Relaxed surfaces of HfNi2 (I4/mmm)

Miller indices refer to the conventional cell with roughly a = 3.2 Å, c = 8.2 Å. A slab's termination, or an adsorbate's site, needn't be the most stable one. Unless it was free, the lattice is the bulk crystal's, which may come from another functional.

A (110) slab (7 Hf and 14 Ni atoms), relaxed in r2SCAN:
21
Lattice="4.5291 0 0 -2.2646 4.0513 0 0 0 28.5874" pbc="T T F"
Hf 0 0 7.439
Ni 2.265 1.348 7.682
Ni 0 2.703 7.682
Ni 0 1.305 9.684
Ni 2.265 2.746 9.684
Hf 2.265 0 9.795
Hf 0 0 12.026
Ni 2.265 1.366 12.038
Ni 0 2.685 12.038
Hf 2.265 0 14.294
Ni 0 1.359 14.294
Ni 2.265 2.693 14.294
Ni 2.265 1.366 16.55
Ni 0 2.685 16.55
Hf 0 0 16.562
Hf 2.265 0 18.792
Ni 0 1.305 18.903
Ni 2.265 2.746 18.903
Ni 2.265 1.348 20.905
Ni 0 2.703 20.905
Hf 0 0 21.149

A (112) slab (8 Hf and 16 Ni atoms), relaxed in r2SCAN:
24
Lattice="4.5291 0 0 0 4.6413 0 0 0 30.1628" pbc="T T F"
Ni 0 2.223 7.842
Hf 2.265 3.721 8.074
Ni 0 0.086 9.019
Ni 2.265 1.449 9.221
Hf 0 2.483 10.224
Ni 2.265 3.857 10.538
Ni 0 0.076 11.618
Hf 2.265 1.426 12.028
Ni 0 2.468 12.994
Ni 2.265 3.792 13.188
Hf 0 0.198 14.17
Ni 2.265 1.547 14.573
Ni 0 2.432 15.59
Hf 2.265 3.782 15.993
Ni 0 0.188 16.975
Ni 2.265 1.511 17.169
Hf 0 2.553 18.135
Ni 2.265 3.904 18.545
Ni 0 0.122 19.625
Hf 2.265 1.497 19.939
Ni 0 2.53 20.942
Ni 2.265 3.894 21.144
Hf 0 0.258 22.089
Ni 2.265 1.756 22.321

A (103) slab (8 Hf and 16 Ni atoms), relaxed in r2SCAN:
24
Lattice="3.2026 0 0 -1.6013 6.2842 0 0 0 29.4651" pbc="T T F"
Hf 1.601 3.795 7.498
Ni 0 1.586 7.619
Ni 0 5.806 7.695
Ni 0 3.574 9.453
Hf 1.601 1.432 9.632
Ni 1.601 5.609 9.562
Ni 1.601 3.154 11.595
Hf 0 5.233 11.631
Ni 0 1.039 11.666
Ni 1.601 0.678 13.703
Hf 0 2.783 13.697
Ni 1.601 4.885 13.696
Hf 0 0.32 15.768
Ni 1.601 2.425 15.762
Ni 0 4.502 15.769
Ni 0 2.063 17.799
Hf 1.601 4.154 17.834
Ni 0 6.233 17.87
Hf 1.601 1.671 19.833
Ni 0 3.778 19.903
Ni 1.601 5.813 20.012
Ni 0 1.517 21.846
Ni 1.601 3.581 21.77
Hf 0 5.592 21.968

A (001) slab (4 Hf and 8 Ni atoms), relaxed in r2SCAN:
12
Lattice="3.2026 0 0 0 3.2026 0 0 0 29.8711" pbc="T T F"
Ni 0 0 7.556
Hf 1.601 1.601 8.881
Ni 0 0 10.245
Ni 1.601 1.601 11.538
Hf 0 0 12.913
Ni 1.601 1.601 14.265
Ni 0 0 15.606
Hf 1.601 1.601 16.958
Ni 0 0 18.333
Ni 1.601 1.601 19.626
Hf 0 0 20.99
Ni 1.601 1.601 22.316
